Relaxed structures from a DFT study of interstitial N at the coincidence interface of IrAl(110) with Ta-terminated WC-type TaN(0001)

They can include metastable forms and reference structures, such as a clean host or a free molecule. Learned potentials proposed many of the starting structures, and made any amorphous part.

A slab (Al54Ir54N49Ta64), relaxed in r2SCAN with the first 50 atoms held:
221
Lattice="8.9807 4.2335 0 -8.9807 8.4671 0 0 0 34.85" pbc="T T F"
N -1.95 5.707 13.745
N 2.542 7.819 13.743
N -0.244 8.087 13.735
N -3.048 8.346 13.741
N 0.279 0.396 13.771
N 4.77 2.49 13.796
N 1.943 2.751 13.801
N -0.867 3.027 13.798
N 6.431 4.882 13.774
N 3.621 5.139 13.768
N 0.834 5.423 13.755
N -4.744 5.977 13.754
N 5.324 7.54 13.77
N -5.87 8.606 13.757
N 1.433 10.465 13.773
N -1.383 10.711 13.787
Ta 7.754 3.913 15.245
Ta 4.907 4.146 15.25
Ta 2.093 4.402 15.232
Ta -0.686 4.708 15.226
Ta -3.432 4.993 15.222
Ta 3.816 6.78 15.239
Ta 1.089 7.094 15.209
Ta -1.684 7.385 15.189
Ta -4.498 7.653 15.209
Ta -7.346 7.911 15.234
Ta 2.78 9.493 15.228
Ta -0.026 9.739 15.248
Ta 3.264 1.744 15.273
Ta 0.398 1.987 15.285
Ta 6.559 6.486 15.271
Ta -2.857 9.975 15.262
Ir -1.328 6.019 17.545
Ir 1.797 1.844 17.639
Al -2.725 3.888 17.629
Al 6.279 3.965 17.634
Ir 1.757 6.003 17.62
Ir -4.348 6.069 17.555
Al 3.213 8.14 17.605
Al -5.789 8.193 17.612
Al -2.82 8.19 17.594
Al 0.174 8.168 17.595
Ir -4.238 10.334 17.624
Ir -1.291 10.347 17.609
Ir 1.663 10.329 17.58
Al 0.239 12.428 17.623
Ir -1.173 1.817 17.67
Al 0.322 3.906 17.663
Al 3.326 3.947 17.651
Ir 4.801 6.023 17.682
Ta 3.279 1.808 6.509
Ta 0.472 2.071 6.51
Ta -2.334 2.335 6.508
Ta 7.769 3.925 6.51
Ta 4.963 4.188 6.51
Ta 2.157 4.451 6.507
Ta -0.649 4.716 6.504
Ta -3.456 4.981 6.502
Ta 3.841 6.833 6.505
Ta 1.035 7.098 6.501
Ta -1.772 7.364 6.5
Ta -4.579 7.63 6.502
Ta -7.386 7.894 6.507
Ta 2.718 9.481 6.502
Ta -0.088 9.747 6.503
Ta -2.895 10.011 6.506
N 0.283 0.398 7.984
N 4.774 2.515 7.984
N 1.967 2.778 7.985
N -0.839 3.042 7.984
N 6.457 4.895 7.985
N 3.651 5.159 7.983
N 0.846 5.423 7.979
N -1.96 5.689 7.976
N -4.766 5.955 7.976
N 5.336 7.54 7.98
N 2.531 7.806 7.977
N -0.275 8.073 7.975
N -3.082 8.338 7.976
N -5.89 8.602 7.98
N 1.408 10.454 7.978
N -1.399 10.719 7.981
Ta 3.28 1.801 9.416
Ta 0.472 2.064 9.418
Ta -2.334 2.328 9.415
Ta 7.771 3.918 9.416
Ta 4.963 4.18 9.416
Ta 2.157 4.444 9.413
Ta -0.649 4.709 9.409
Ta -3.453 4.975 9.406
Ta 3.842 6.826 9.409
Ta 1.037 7.092 9.403
Ta -1.768 7.358 9.401
Ta -4.575 7.624 9.405
Ta -7.383 7.888 9.412
Ta 2.722 9.475 9.405
Ta -0.084 9.741 9.408
Ta -2.892 10.005 9.412
N 0.283 0.394 10.876
N 4.774 2.51 10.876
N 1.964 2.772 10.877
N -0.843 3.036 10.876
N 6.455 4.889 10.878
N 3.649 5.153 10.874
N 0.844 5.419 10.866
N -1.959 5.687 10.861
N -4.762 5.955 10.861
N 5.335 7.536 10.87
N 2.534 7.805 10.862
N -0.269 8.073 10.857
N -3.077 8.337 10.859
N -5.888 8.599 10.868
N 1.413 10.454 10.865
N -1.396 10.717 10.871
Ta 3.278 1.799 12.335
Ta 0.464 2.061 12.34
Ta -2.342 2.325 12.334
Ta 7.767 3.916 12.336
Ta 4.955 4.175 12.337
Ta 2.148 4.439 12.328
Ta -0.653 4.707 12.321
Ta -3.453 4.978 12.316
Ta 3.838 6.826 12.322
Ta 1.041 7.096 12.309
Ta -1.759 7.364 12.303
Ta -4.567 7.629 12.313
Ta -7.38 7.892 12.328
Ta 2.728 9.482 12.316
Ta -0.077 9.747 12.321
Ta -2.888 10.007 12.328
Al -5.767 6.037 19.7
Al -2.776 6.035 19.68
Al 0.229 6.04 19.685
Al 3.242 6.046 19.731
Ir -1.275 8.158 19.734
Ir 1.72 8.159 19.737
Al -2.745 10.282 19.749
Al 0.231 10.277 19.724
Al 0.266 1.815 19.78
Al 3.255 1.817 19.77
Ir -1.245 3.923 19.771
Ir 1.762 3.917 19.797
Ir 4.756 3.925 19.817
Ir 7.739 3.936 19.81
Al 6.25 6.048 19.768
Ir -7.24 8.174 19.783
Ir -4.259 8.167 19.756
Ir 4.725 8.161 19.756
Ir -4.252 6.041 21.846
Ir -1.259 6.045 21.838
Ir -1.25 1.815 21.889
Ir 1.748 1.809 21.89
Al -2.754 3.932 21.87
Al 0.246 3.932 21.879
Al 3.245 3.928 21.895
Al 6.237 3.925 21.898
Ir 1.737 6.046 21.851
Ir 4.734 6.053 21.879
Al -5.741 8.156 21.878
Al -2.753 8.153 21.865
Al 0.238 8.155 21.854
Al 3.231 8.16 21.86
Ir -4.24 10.268 21.882
Ir -1.251 10.268 21.867
Ir 1.739 10.274 21.852
Al 0.248 12.391 21.89
Al 0.244 1.811 24.012
Al 3.244 1.807 24.012
Ir -1.258 3.93 23.964
Ir 1.737 3.928 23.971
Ir 4.736 3.932 23.975
Ir 7.73 3.921 23.975
Al -5.742 6.041 23.994
Al -2.751 6.044 23.988
Al 0.241 6.044 23.985
Al 3.235 6.043 23.999
Al 6.229 6.044 24.011
Ir -4.245 8.146 23.963
Ir -7.238 8.155 23.97
Ir -1.249 8.156 23.957
Ir 1.742 8.159 23.954
Ir 4.732 8.163 23.981
Al -2.749 10.27 24.007
Al 0.247 10.27 23.997
Ir -1.253 6.046 26.038
Ir 1.739 6.04 26.041
Ir -4.245 10.273 26.012
Ir 1.746 10.272 26.049
Ir -1.258 1.81 26.056
Ir 1.735 1.811 26.056
Al -2.76 3.929 26.139
Al 0.225 3.928 26.134
Al 3.221 3.917 26.142
Al 6.246 3.913 26.146
Ir 4.732 6.014 26.074
Ir -4.245 6.069 26.067
Al -5.755 8.166 26.141
Al -2.733 8.164 26.134
Al 0.262 8.155 26.128
Al 3.246 8.157 26.136
Ir -1.245 10.268 26.051
Al 0.246 12.39 26.118
Ir 4.73 3.844 28.101
Ir -1.279 3.936 28.126
Ir 1.7 3.929 28.12
Ir 7.764 3.921 28.119
Ir 1.766 8.147 28.123
Ir -7.274 8.158 28.118
Ir -4.241 8.236 28.097
Ir -1.213 8.153 28.115
Ir 4.733 8.158 28.124
Al 3.257 6.015 28.317
Al 6.212 6.016 28.321
Al -5.724 6.066 28.317
Al -2.772 6.068 28.313
Al 0.193 1.828 28.38
Al 0.243 6.042 28.351
Al 0.296 10.253 28.377
Al 2.967 1.809 28.53
Al -2.478 10.271 28.529
N -4.245 10.275 29.032

A slab (Al54Ir54N49Ta64), relaxed in r2SCAN with the first 50 atoms held:
221
Lattice="8.9807 4.2335 0 -8.9807 8.4671 0 0 0 34.85" pbc="T T F"
N -1.95 5.707 13.745
N 2.542 7.819 13.743
N -0.244 8.087 13.735
N -3.048 8.346 13.741
N 0.279 0.396 13.771
N 4.77 2.49 13.796
N 1.943 2.751 13.801
N -0.867 3.027 13.798
N 6.431 4.882 13.774
N 3.621 5.139 13.768
N 0.834 5.423 13.755
N -4.744 5.977 13.754
N 5.324 7.54 13.77
N -5.87 8.606 13.757
N 1.433 10.465 13.773
N -1.383 10.711 13.787
Ta 7.754 3.913 15.245
Ta 4.907 4.146 15.25
Ta 2.093 4.402 15.232
Ta -0.686 4.708 15.226
Ta -3.432 4.993 15.222
Ta 3.816 6.78 15.239
Ta 1.089 7.094 15.209
Ta -1.684 7.385 15.189
Ta -4.498 7.653 15.209
Ta -7.346 7.911 15.234
Ta 2.78 9.493 15.228
Ta -0.026 9.739 15.248
Ta 3.264 1.744 15.273
Ta 0.398 1.987 15.285
Ta 6.559 6.486 15.271
Ta -2.857 9.975 15.262
Ir -1.328 6.019 17.545
Ir 1.797 1.844 17.639
Al -2.725 3.888 17.629
Al 6.279 3.965 17.634
Ir 1.757 6.003 17.62
Ir -4.348 6.069 17.555
Al 3.213 8.14 17.605
Al -5.789 8.193 17.612
Al -2.82 8.19 17.594
Al 0.174 8.168 17.595
Ir -4.238 10.334 17.624
Ir -1.291 10.347 17.609
Ir 1.663 10.329 17.58
Al 0.239 12.428 17.623
Ir -1.173 1.817 17.67
Al 0.322 3.906 17.663
Al 3.326 3.947 17.651
Ir 4.801 6.023 17.682
N 6.449 4.921 5.309
Ta 3.268 1.798 6.512
Ta 0.476 2.076 6.528
Ta -2.343 2.318 6.46
Ta 7.768 3.923 6.47
Ta 4.96 4.191 6.468
Ta 2.136 4.451 6.512
Ta -0.651 4.725 6.504
Ta -3.455 4.998 6.506
Ta 3.832 6.844 6.521
Ta 1.042 7.098 6.499
Ta -1.768 7.373 6.501
Ta -4.577 7.633 6.5
Ta -7.373 7.888 6.508
Ta 2.729 9.479 6.506
Ta -0.074 9.736 6.506
Ta -2.892 10.004 6.521
N 0.286 0.392 7.988
N 4.766 2.512 7.986
N 1.954 2.773 7.982
N -0.843 3.048 7.986
N 6.456 4.892 7.984
N 3.643 5.153 7.985
N 0.842 5.425 7.982
N -1.959 5.698 7.978
N -4.762 5.959 7.98
N 5.337 7.548 7.983
N 2.539 7.802 7.976
N -0.271 8.073 7.976
N -3.08 8.348 7.974
N -5.891 8.601 7.983
N 1.415 10.451 7.98
N -1.394 10.715 7.984
Ta 3.278 1.801 9.417
Ta 0.467 2.062 9.419
Ta -2.335 2.331 9.41
Ta 7.771 3.916 9.412
Ta 4.96 4.179 9.412
Ta 2.155 4.443 9.414
Ta -0.651 4.71 9.409
Ta -3.452 4.977 9.407
Ta 3.845 6.824 9.41
Ta 1.039 7.091 9.405
Ta -1.766 7.363 9.403
Ta -4.574 7.626 9.406
Ta -7.383 7.886 9.413
Ta 2.726 9.475 9.409
Ta -0.082 9.742 9.409
Ta -2.892 10.009 9.412
N 0.282 0.392 10.877
N 4.773 2.511 10.876
N 1.962 2.771 10.879
N -0.845 3.037 10.876
N 6.454 4.888 10.875
N 3.648 5.151 10.874
N 0.844 5.42 10.866
N -1.959 5.689 10.862
N -4.762 5.956 10.861
N 5.336 7.537 10.87
N 2.535 7.804 10.863
N -0.268 8.073 10.858
N -3.077 8.339 10.86
N -5.887 8.6 10.868
N 1.414 10.454 10.867
N -1.395 10.718 10.872
Ta 3.278 1.799 12.336
Ta 0.464 2.061 12.34
Ta -2.343 2.325 12.332
Ta 7.766 3.916 12.335
Ta 4.955 4.175 12.335
Ta 2.148 4.438 12.329
Ta -0.653 4.707 12.321
Ta -3.453 4.978 12.317
Ta 3.839 6.826 12.322
Ta 1.041 7.096 12.309
Ta -1.759 7.365 12.304
Ta -4.566 7.63 12.314
Ta -7.38 7.891 12.329
Ta 2.728 9.482 12.317
Ta -0.076 9.748 12.322
Ta -2.888 10.007 12.328
Al -5.768 6.037 19.7
Al -2.776 6.035 19.68
Al 0.229 6.04 19.685
Al 3.242 6.046 19.731
Ir -1.275 8.158 19.735
Ir 1.72 8.159 19.737
Al -2.746 10.283 19.749
Al 0.231 10.277 19.724
Al 0.267 1.815 19.779
Al 3.255 1.817 19.77
Ir -1.245 3.923 19.771
Ir 1.762 3.918 19.798
Ir 4.756 3.924 19.818
Ir 7.74 3.936 19.812
Al 6.251 6.048 19.768
Ir -7.24 8.174 19.785
Ir -4.259 8.168 19.756
Ir 4.725 8.161 19.754
Ir -4.252 6.044 21.843
Ir -1.258 6.045 21.839
Ir -1.248 1.816 21.889
Ir 1.748 1.809 21.891
Al -2.753 3.932 21.869
Al 0.247 3.933 21.881
Al 3.246 3.929 21.896
Al 6.239 3.926 21.9
Ir 1.737 6.047 21.852
Ir 4.735 6.05 21.875
Al -5.743 8.156 21.88
Al -2.754 8.153 21.866
Al 0.237 8.155 21.856
Al 3.23 8.161 21.859
Ir -4.24 10.269 21.884
Ir -1.251 10.267 21.868
Ir 1.737 10.273 21.852
Al 0.248 12.392 21.893
Al 0.247 1.81 24.011
Al 3.242 1.807 24.011
Ir -1.253 3.931 23.967
Ir 1.742 3.929 23.974
Ir 4.737 3.926 23.98
Ir 7.731 3.923 23.98
Al -5.743 6.04 23.989
Al -2.751 6.042 23.985
Al 0.241 6.045 23.986
Al 3.235 6.046 23.995
Al 6.231 6.046 24.006
Ir -7.238 8.154 23.975
Ir -4.246 8.154 23.968
Ir -1.253 8.155 23.96
Ir 1.738 8.16 23.957
Ir 4.732 8.163 23.961
Al -2.747 10.271 24.006
Al 0.245 10.272 23.997
Ir -4.246 6.041 26.04
Ir -1.253 6.043 26.039
Ir 1.74 6.044 26.041
Ir 4.733 6.044 26.047
Ir -1.251 10.272 26.048
Ir 1.742 10.273 26.043
Ir -1.253 1.809 26.051
Ir 1.742 1.808 26.053
Al -2.751 3.927 26.14
Al 0.243 3.928 26.143
Al 3.238 3.927 26.148
Al -5.742 8.156 26.146
Al -2.749 8.156 26.141
Al 0.244 8.157 26.138
Al 3.237 8.159 26.137
Ir -4.244 10.273 26.053
Al 0.246 12.39 26.149
Al 6.232 3.925 26.151
Ir -1.254 3.926 28.125
Ir 1.74 3.926 28.127
Ir 4.734 3.925 28.13
Ir 7.73 3.924 28.131
Ir -7.238 8.156 28.129
Ir -4.244 8.155 28.127
Ir -1.252 8.156 28.124
Ir 1.742 8.158 28.122
Ir 4.734 8.159 28.123
Al -5.742 6.04 28.345
Al -2.749 6.041 28.342
Al 0.244 6.042 28.342
Al 3.236 6.042 28.345
Al 6.23 6.042 28.348
Al 0.246 10.273 28.348
Al 0.245 1.808 28.35
Al 3.239 1.807 28.351
Al -2.748 10.274 28.351

A slab (Al54Ir54N49Ta64), relaxed in r2SCAN with the first 50 atoms held:
221
Lattice="8.9807 4.2335 0 -8.9807 8.4671 0 0 0 34.85" pbc="T T F"
N -1.95 5.707 13.745
N 2.542 7.819 13.743
N -0.244 8.087 13.735
N -3.048 8.346 13.741
N 0.279 0.396 13.771
N 4.77 2.49 13.796
N 1.943 2.751 13.801
N -0.867 3.027 13.798
N 6.431 4.882 13.774
N 3.621 5.139 13.768
N 0.834 5.423 13.755
N -4.744 5.977 13.754
N 5.324 7.54 13.77
N -5.87 8.606 13.757
N 1.433 10.465 13.773
N -1.383 10.711 13.787
Ta 7.754 3.913 15.245
Ta 4.907 4.146 15.25
Ta 2.093 4.402 15.232
Ta -0.686 4.708 15.226
Ta -3.432 4.993 15.222
Ta 3.816 6.78 15.239
Ta 1.089 7.094 15.209
Ta -1.684 7.385 15.189
Ta -4.498 7.653 15.209
Ta -7.346 7.911 15.234
Ta 2.78 9.493 15.228
Ta -0.026 9.739 15.248
Ta 3.264 1.744 15.273
Ta 0.398 1.987 15.285
Ta 6.559 6.486 15.271
Ta -2.857 9.975 15.262
Ir -1.328 6.019 17.545
Ir 1.797 1.844 17.639
Al -2.725 3.888 17.629
Al 6.279 3.965 17.634
Ir 1.757 6.003 17.62
Ir -4.348 6.069 17.555
Al 3.213 8.14 17.605
Al -5.789 8.193 17.612
Al -2.82 8.19 17.594
Al 0.174 8.168 17.595
Ir -4.238 10.334 17.624
Ir -1.291 10.347 17.609
Ir 1.663 10.329 17.58
Al 0.239 12.428 17.623
Ir -1.173 1.817 17.67
Al 0.322 3.906 17.663
Al 3.326 3.947 17.651
Ir 4.801 6.023 17.682
Ta 3.279 1.807 6.509
Ta 0.472 2.071 6.511
Ta -2.334 2.334 6.509
Ta 7.769 3.925 6.51
Ta 4.963 4.188 6.51
Ta 2.157 4.451 6.508
Ta -0.649 4.715 6.504
Ta -3.455 4.981 6.502
Ta 3.841 6.833 6.505
Ta 1.035 7.098 6.501
Ta -1.772 7.364 6.5
Ta -4.579 7.629 6.503
Ta -7.386 7.894 6.507
Ta 2.719 9.481 6.502
Ta -0.088 9.746 6.503
Ta -2.895 10.011 6.506
N 0.283 0.398 7.985
N 4.774 2.515 7.984
N 1.967 2.778 7.985
N -0.839 3.041 7.984
N 6.457 4.895 7.986
N 3.651 5.159 7.983
N 0.846 5.423 7.979
N -1.96 5.689 7.976
N -4.766 5.955 7.976
N 5.336 7.54 7.98
N 2.531 7.806 7.977
N -0.275 8.072 7.975
N -3.082 8.338 7.976
N -5.89 8.602 7.981
N 1.408 10.454 7.978
N -1.399 10.719 7.981
Ta 3.28 1.801 9.416
Ta 0.473 2.064 9.418
Ta -2.334 2.328 9.415
Ta 7.771 3.918 9.416
Ta 4.963 4.18 9.416
Ta 2.157 4.444 9.413
Ta -0.648 4.709 9.409
Ta -3.453 4.975 9.406
Ta 3.842 6.826 9.409
Ta 1.038 7.092 9.404
Ta -1.768 7.358 9.402
Ta -4.575 7.624 9.405
Ta -7.383 7.888 9.412
Ta 2.722 9.475 9.406
Ta -0.084 9.741 9.408
Ta -2.892 10.005 9.412
N 0.283 0.394 10.876
N 4.774 2.51 10.876
N 1.964 2.772 10.878
N -0.843 3.036 10.876
N 6.455 4.889 10.878
N 3.649 5.152 10.874
N 0.844 5.419 10.866
N -1.959 5.687 10.861
N -4.762 5.955 10.861
N 5.335 7.536 10.87
N 2.534 7.805 10.862
N -0.269 8.073 10.857
N -3.077 8.337 10.859
N -5.888 8.599 10.868
N 1.413 10.454 10.865
N -1.396 10.717 10.871
Ta 3.278 1.799 12.335
Ta 0.464 2.061 12.34
Ta -2.342 2.325 12.334
Ta 7.767 3.916 12.336
Ta 4.955 4.175 12.337
Ta 2.148 4.439 12.328
Ta -0.653 4.707 12.321
Ta -3.453 4.978 12.316
Ta 3.838 6.826 12.322
Ta 1.041 7.096 12.309
Ta -1.759 7.364 12.303
Ta -4.567 7.629 12.314
Ta -7.38 7.891 12.328
Ta 2.728 9.482 12.316
Ta -0.077 9.747 12.321
Ta -2.888 10.007 12.328
Al -5.769 6.037 19.7
Al -2.776 6.035 19.679
Al 0.229 6.04 19.684
Al 3.242 6.045 19.73
Ir -1.276 8.158 19.736
Ir 1.719 8.158 19.737
Al 0.23 10.277 19.725
Al 0.268 1.814 19.78
Al 3.256 1.816 19.77
Ir -1.245 3.922 19.772
Ir 1.762 3.917 19.797
Ir 4.756 3.922 19.818
Ir 7.74 3.934 19.811
Al 6.251 6.046 19.767
Ir -7.24 8.174 19.785
Ir -4.26 8.168 19.758
Ir 4.726 8.16 19.754
Al -2.746 10.282 19.75
Ir -4.252 6.043 21.843
Ir -1.26 6.044 21.84
Ir 1.735 6.047 21.85
Ir -1.248 1.811 21.889
Ir 1.75 1.809 21.892
Al -2.753 3.93 21.869
Al 0.248 3.931 21.879
Al 3.246 3.927 21.893
Al 6.239 3.923 21.899
Ir 4.736 6.045 21.876
Al -5.742 8.156 21.881
Al -2.756 8.155 21.866
Al 0.233 8.156 21.856
Al 3.23 8.16 21.854
Ir -4.24 10.269 21.89
Ir -1.254 10.267 21.874
Ir 1.735 10.272 21.853
Al 0.248 12.389 21.889
Al 0.253 1.811 24.006
Al 3.253 1.806 24.026
Ir -1.25 3.923 23.966
Ir 1.746 3.929 23.971
Ir 4.738 3.924 23.986
Ir 7.73 3.92 23.983
Al -5.746 6.041 23.985
Al -2.752 6.039 23.986
Al 0.241 6.044 23.982
Al 3.232 6.047 23.99
Al 6.233 6.051 24.009
Ir -7.242 8.155 23.971
Ir -4.244 8.159 23.975
Ir -1.261 8.161 23.967
Ir 1.736 8.162 23.951
Ir 4.731 8.156 23.959
Al -2.75 10.271 24.026
Al 0.23 10.272 24.01
Ir -4.257 6.037 26.03
Ir -1.249 6.038 26.028
Ir 1.745 6.047 26.038
Ir 1.726 10.277 26.044
Ir -1.229 1.802 26.058
Ir 1.751 1.813 26.057
Al -2.745 3.938 26.129
Al 0.262 3.935 26.136
Al 3.245 3.924 26.146
Al 6.232 3.942 26.121
Ir 4.721 6.039 26.054
Al -5.763 8.155 26.122
Al 0.249 8.155 26.104
Al 3.231 8.166 26.125
Ir -4.231 10.289 26.113
Ir -1.273 10.292 26.106
Al 0.24 12.387 26.148
Al -2.755 8.138 26.167
Ir 1.783 3.948 28.13
Ir -1.218 3.974 28.118
Ir -4.342 8.095 28.125
Ir -1.174 8.098 28.116
Ir -7.273 8.167 28.128
Ir 1.729 8.156 28.111
Ir 4.724 8.206 28.113
Ir 4.801 4.042 28.201
Ir 7.661 4.041 28.202
Al 3.222 1.802 28.338
Al -2.744 6.054 28.328
Al 6.238 6.213 28.286
Al 0.249 10.27 28.328
Al 0.264 1.862 28.362
Al -5.804 6.023 28.374
Al 0.292 6.025 28.393
Al 3.234 6.095 28.363
Al -2.758 9.917 28.487
N 6.232 3.124 29.212
